Relaxed structures from a DFT study of PO(OMe)3 adsorbed on bare Cu(111)

They can include metastable forms and reference structures, such as a clean host or a free molecule. Learned potentials proposed many of the starting structures, and made any amorphous part.

A slab (C3Cu64H9O4P), relaxed in r2SCAN+rVV10 with the first 32 atoms held:
81
Lattice="10.07 0 0 -5.035 8.7209 0 0 0 27" pbc="T T F"
Cu 0 1.454 5
Cu 2.518 1.454 5
Cu 5.035 1.454 5
Cu 7.553 1.454 5
Cu -1.259 3.634 5
Cu 1.259 3.634 5
Cu 3.776 3.634 5
Cu 6.294 3.634 5
Cu -2.518 5.814 5
Cu 0 5.814 5
Cu 2.518 5.814 5
Cu 5.035 5.814 5
Cu -3.776 7.994 5
Cu -1.259 7.994 5
Cu 1.259 7.994 5
Cu 3.776 7.994 5
Cu 1.259 0.727 7.056
Cu 3.776 0.727 7.056
Cu 6.294 0.727 7.056
Cu 8.811 0.727 7.056
Cu 0 2.907 7.056
Cu 2.518 2.907 7.056
Cu 5.035 2.907 7.056
Cu 7.553 2.907 7.056
Cu -1.259 5.087 7.056
Cu 1.259 5.087 7.056
Cu 3.776 5.087 7.056
Cu 6.294 5.087 7.056
Cu -2.518 7.267 7.056
Cu 0 7.267 7.056
Cu 2.518 7.267 7.056
Cu 5.035 7.267 7.056
Cu 2.485 0.022 9.086
Cu 4.998 0.024 9.091
Cu 7.528 0.012 9.121
Cu 10.02 0.018 9.129
Cu 1.221 2.197 9.1
Cu 3.742 2.202 9.091
Cu 6.253 2.202 9.086
Cu 8.779 2.2 9.101
Cu -0.037 4.384 9.095
Cu 2.487 4.381 9.09
Cu 4.998 4.379 9.091
Cu 7.513 4.381 9.092
Cu -1.295 6.562 9.097
Cu 1.222 6.561 9.098
Cu 3.74 6.575 9.124
Cu 6.258 6.558 9.089
Cu -0.035 1.5 11.139
Cu 2.486 1.478 11.12
Cu 4.987 1.481 11.131
Cu 7.487 1.502 11.098
Cu -1.31 3.675 11.122
Cu 1.218 3.668 11.114
Cu 3.734 3.656 11.131
Cu 6.248 3.659 11.136
Cu -2.559 5.836 11.134
Cu -0.052 5.84 11.139
Cu 2.459 5.821 11.116
Cu 5.007 5.818 11.113
Cu -3.79 8.01 11.096
Cu -1.302 8.021 11.137
Cu 1.187 8.018 11.116
Cu 3.728 8.012 11.224
O 3.715 7.995 13.306
O -0.126 1.435 13.636
H 0.59 3.336 13.765
H -3.116 8.175 14.046
H 6.471 0.534 14.23
H 7.241 2.139 14.152
H 5.991 6.683 14.188
P 9.275 0.186 14.341
C 0.536 2.461 14.413
H 1.54 2.126 14.671
C -3.686 7.543 14.732
C 7.004 1.294 14.803
H -0.042 2.683 15.31
O -4.779 8.293 15.327
O 8.22 0.73 15.363
H -3.06 7.223 15.559
H 6.411 1.624 15.651

A slab (C3Cu64H9O4P), relaxed in r2SCAN+rVV10 with the first 32 atoms held:
81
Lattice="10.07 0 0 -5.035 8.7209 0 0 0 27" pbc="T T F"
Cu 0 1.454 5
Cu 2.518 1.454 5
Cu 5.035 1.454 5
Cu 7.553 1.454 5
Cu -1.259 3.634 5
Cu 1.259 3.634 5
Cu 3.776 3.634 5
Cu 6.294 3.634 5
Cu -2.518 5.814 5
Cu 0 5.814 5
Cu 2.518 5.814 5
Cu 5.035 5.814 5
Cu -3.776 7.994 5
Cu -1.259 7.994 5
Cu 1.259 7.994 5
Cu 3.776 7.994 5
Cu 1.259 0.727 7.056
Cu 3.776 0.727 7.056
Cu 6.294 0.727 7.056
Cu 8.811 0.727 7.056
Cu 0 2.907 7.056
Cu 2.518 2.907 7.056
Cu 5.035 2.907 7.056
Cu 7.553 2.907 7.056
Cu -1.259 5.087 7.056
Cu 1.259 5.087 7.056
Cu 3.776 5.087 7.056
Cu 6.294 5.087 7.056
Cu -2.518 7.267 7.056
Cu 0 7.267 7.056
Cu 2.518 7.267 7.056
Cu 5.035 7.267 7.056
Cu 2.469 0.015 9.122
Cu 4.997 0.025 9.086
Cu 7.521 0.022 9.098
Cu 10.043 0.011 9.128
Cu 1.225 2.203 9.091
Cu 3.743 2.201 9.093
Cu 6.255 2.201 9.091
Cu 8.772 2.203 9.087
Cu -0.037 4.381 9.098
Cu 2.482 4.379 9.095
Cu 5 4.376 9.089
Cu 7.515 4.379 9.092
Cu -1.293 6.561 9.095
Cu 1.221 6.561 9.092
Cu 3.739 6.566 9.101
Cu 6.259 6.576 9.119
Cu -0.053 1.511 11.096
Cu 2.482 1.503 11.112
Cu 4.993 1.481 11.13
Cu 7.501 1.492 11.118
Cu -1.306 3.661 11.138
Cu 1.213 3.665 11.136
Cu 3.732 3.659 11.137
Cu 6.249 3.656 11.133
Cu -2.547 5.818 11.114
Cu -0.042 5.837 11.136
Cu 2.462 5.83 11.121
Cu 4.981 5.813 11.097
Cu -1.279 8.018 11.116
Cu 1.203 8.02 11.113
Cu 3.707 8.018 11.14
Cu -3.812 8.018 11.222
O -3.79 8.025 13.303
O 3.812 7.989 13.637
H 1.805 7.675 13.77
H -0.519 2.02 14.055
H 4.548 5.289 14.138
H 1.254 1.932 14.198
H 6.323 5.419 14.217
P 5.229 8.024 14.339
C 2.595 8.053 14.419
H 7.428 0.369 14.687
C 0.313 1.839 14.741
C 5.399 5.501 14.79
O 0.208 0.516 15.331
H 2.69 7.434 15.311
O 5.283 6.833 15.356
H 0.276 2.539 15.572
H 5.407 4.819 15.635

A slab (C3Cu64H9O4P), relaxed in r2SCAN+rVV10 with the first 32 atoms held:
81
Lattice="10.07 0 0 -5.035 8.7209 0 0 0 27" pbc="T T F"
Cu 0 1.454 5
Cu 2.518 1.454 5
Cu 5.035 1.454 5
Cu 7.553 1.454 5
Cu -1.259 3.634 5
Cu 1.259 3.634 5
Cu 3.776 3.634 5
Cu 6.294 3.634 5
Cu -2.518 5.814 5
Cu 0 5.814 5
Cu 2.518 5.814 5
Cu 5.035 5.814 5
Cu -3.776 7.994 5
Cu -1.259 7.994 5
Cu 1.259 7.994 5
Cu 3.776 7.994 5
Cu 1.259 0.727 7.056
Cu 3.776 0.727 7.056
Cu 6.294 0.727 7.056
Cu 8.811 0.727 7.056
Cu 0 2.907 7.056
Cu 2.518 2.907 7.056
Cu 5.035 2.907 7.056
Cu 7.553 2.907 7.056
Cu -1.259 5.087 7.056
Cu 1.259 5.087 7.056
Cu 3.776 5.087 7.056
Cu 6.294 5.087 7.056
Cu -2.518 7.267 7.056
Cu 0 7.267 7.056
Cu 2.518 7.267 7.056
Cu 5.035 7.267 7.056
Cu 2.481 0.019 9.089
Cu 4.997 0.021 9.096
Cu 7.515 0.018 9.092
Cu 10.032 0.026 9.103
Cu 1.216 2.203 9.118
Cu 3.741 2.202 9.09
Cu 6.255 2.201 9.089
Cu 8.778 2.204 9.119
Cu -0.038 4.375 9.119
Cu 2.475 4.377 9.103
Cu 4.996 4.383 9.086
Cu 7.52 4.378 9.102
Cu -1.299 6.562 9.09
Cu 1.221 6.562 9.092
Cu 3.742 6.561 9.088
Cu 6.255 6.559 9.086
Cu 2.488 1.471 11.109
Cu 4.987 1.479 11.131
Cu 7.488 1.469 11.109
Cu 3.739 3.659 11.12
Cu 6.234 3.66 11.11
Cu -2.57 5.849 11.12
Cu 2.476 5.849 11.111
Cu 4.988 5.84 11.127
Cu -0.051 5.859 11.11
Cu -3.818 8.009 11.11
Cu -1.306 8.021 11.131
Cu 1.209 8.021 11.133
Cu 3.723 8.012 11.12
Cu -0.048 1.465 11.162
Cu -1.319 3.667 11.164
Cu 1.223 3.664 11.163
O 0.013 1.502 13.723
O -1.313 3.583 13.718
O 1.152 3.69 13.722
H 6.781 4.062 13.841
H 2.548 5.169 13.842
H -4.438 8.274 13.847
H 1.92 0.727 14.066
H 7.127 2.329 14.075
H 0.87 5.728 14.065
C 0.881 0.498 14.309
C 7.453 3.344 14.308
C 1.589 4.943 14.306
P -0.05 2.926 14.416
H 0.727 0.471 15.387
H 7.509 3.499 15.385
H 1.69 4.824 15.384
O -0.053 2.927 15.876

A slab (C3Cu64H9O4P), relaxed in rev-vdW-DF2 with the first 32 atoms held:
81
Lattice="10.204 0 0 -5.102 8.8369 0 0 0 27.3591" pbc="T T F"
Cu 0 1.473 5.066
Cu 2.551 1.473 5.066
Cu 5.102 1.473 5.066
Cu 7.653 1.473 5.066
Cu -1.276 3.682 5.066
Cu 1.276 3.682 5.066
Cu 3.826 3.682 5.066
Cu 6.378 3.682 5.066
Cu -2.551 5.891 5.066
Cu 0 5.891 5.066
Cu 2.551 5.891 5.066
Cu 5.102 5.891 5.066
Cu -3.826 8.1 5.066
Cu -1.276 8.1 5.066
Cu 1.276 8.1 5.066
Cu 3.826 8.1 5.066
Cu 1.276 0.737 7.15
Cu 3.826 0.737 7.15
Cu 6.378 0.737 7.15
Cu 8.928 0.737 7.15
Cu 0 2.946 7.15
Cu 2.551 2.946 7.15
Cu 5.102 2.946 7.15
Cu 7.653 2.946 7.15
Cu -1.276 5.155 7.15
Cu 1.276 5.155 7.15
Cu 3.826 5.155 7.15
Cu 6.378 5.155 7.15
Cu -2.551 7.364 7.15
Cu 0 7.364 7.15
Cu 2.552 7.364 7.15
Cu 5.102 7.364 7.15
Cu 2.506 0.013 9.242
Cu 5.067 0.022 9.206
Cu 7.622 0.021 9.212
Cu 10.182 0.01 9.243
Cu 1.245 2.23 9.209
Cu 3.797 2.228 9.212
Cu 6.343 2.228 9.211
Cu 8.892 2.23 9.206
Cu -0.034 4.437 9.217
Cu 2.518 4.436 9.215
Cu 5.071 4.432 9.207
Cu 7.619 4.436 9.21
Cu -1.307 6.647 9.213
Cu 1.241 6.646 9.212
Cu 3.792 6.65 9.215
Cu 6.346 6.661 9.238
Cu -0.047 1.525 11.244
Cu 5.052 5.89 11.244
Cu 2.521 1.518 11.26
Cu 5.066 1.497 11.28
Cu 7.608 1.505 11.268
Cu -1.316 3.705 11.287
Cu 1.235 3.71 11.284
Cu 3.788 3.705 11.286
Cu 6.339 3.702 11.28
Cu -2.575 5.893 11.261
Cu -0.035 5.911 11.285
Cu 2.503 5.908 11.274
Cu -1.29 8.121 11.264
Cu 1.228 8.124 11.264
Cu 3.764 8.12 11.271
Cu -3.86 8.122 11.373
O -3.816 8.119 13.499
O 3.913 8.174 13.913
H 1.876 8.257 14.021
H 4.657 5.389 14.346
H -0.338 2.086 14.374
H 1.445 1.9 14.459
H 6.445 5.491 14.461
P 5.363 8.139 14.575
C 2.713 8.194 14.728
C 0.51 1.841 15.033
C 5.504 5.59 15.02
H 2.644 7.269 15.317
H 7.823 0.233 15.391
O 0.353 0.506 15.597
O 5.401 6.927 15.591
H 0.536 2.524 15.887
H 5.485 4.901 15.87

A slab (C3Cu64H9O4P), relaxed in vdW-DF2 with the first 32 atoms held:
81
Lattice="10.6168 0 0 -5.3084 9.1944 0 0 0 28.4661" pbc="T T F"
Cu 0 1.533 5.271
Cu 2.655 1.533 5.271
Cu 5.308 1.533 5.271
Cu 7.963 1.533 5.271
Cu -1.327 3.831 5.271
Cu 1.327 3.831 5.271
Cu 3.981 3.831 5.271
Cu 6.636 3.831 5.271
Cu -2.655 6.13 5.271
Cu 0 6.13 5.271
Cu 2.655 6.13 5.271
Cu 5.308 6.13 5.271
Cu -3.981 8.428 5.271
Cu -1.327 8.428 5.271
Cu 1.327 8.428 5.271
Cu 3.981 8.428 5.271
Cu 1.327 0.766 7.439
Cu 3.981 0.766 7.439
Cu 6.636 0.766 7.439
Cu 9.289 0.766 7.439
Cu 0 3.065 7.439
Cu 2.655 3.065 7.439
Cu 5.308 3.065 7.439
Cu 7.963 3.065 7.439
Cu -1.327 5.363 7.439
Cu 1.327 5.363 7.439
Cu 3.981 5.363 7.439
Cu 6.636 5.363 7.439
Cu -2.655 7.662 7.439
Cu 0 7.662 7.439
Cu 2.655 7.662 7.439
Cu 5.308 7.662 7.439
Cu 2.618 0.006 9.619
Cu 5.285 0.017 9.577
Cu 7.939 0.017 9.579
Cu 10.608 0.005 9.615
Cu 1.308 2.315 9.578
Cu 3.962 2.312 9.582
Cu 6.61 2.313 9.583
Cu 9.262 2.315 9.574
Cu -0.024 4.612 9.589
Cu 2.631 4.61 9.588
Cu 5.287 4.605 9.577
Cu 7.938 4.609 9.58
Cu -1.348 6.91 9.585
Cu 1.302 6.909 9.585
Cu 3.957 6.91 9.582
Cu 6.614 6.926 9.615
Cu 5.289 1.548 11.748
Cu -0.031 1.582 11.7
Cu 2.643 1.573 11.721
Cu 7.934 1.556 11.731
Cu 6.613 3.842 11.748
Cu -2.659 6.118 11.722
Cu 2.624 6.139 11.744
Cu 5.271 6.116 11.704
Cu -1.32 8.44 11.725
Cu 1.3 8.444 11.738
Cu 3.929 8.439 11.713
Cu -1.351 3.845 11.755
Cu 3.959 3.845 11.752
Cu 1.304 3.852 11.751
Cu -0.017 6.141 11.752
Cu -3.997 8.441 11.836
O -3.949 8.408 14.094
O 4.201 8.677 14.583
H 2.17 8.902 14.744
H 0.121 2.218 15.034
H 1.857 1.806 15.114
H 4.765 5.774 15.054
H 6.55 5.756 15.124
P 5.678 8.52 15.204
C 3.006 8.827 15.435
C 0.927 1.865 15.678
C 5.637 5.925 15.693
H 8.402 0.538 16.035
H 2.899 7.952 16.077
O 0.594 0.532 16.231
O 5.637 7.302 16.24
H 1.037 2.511 16.544
H 5.592 5.275 16.56
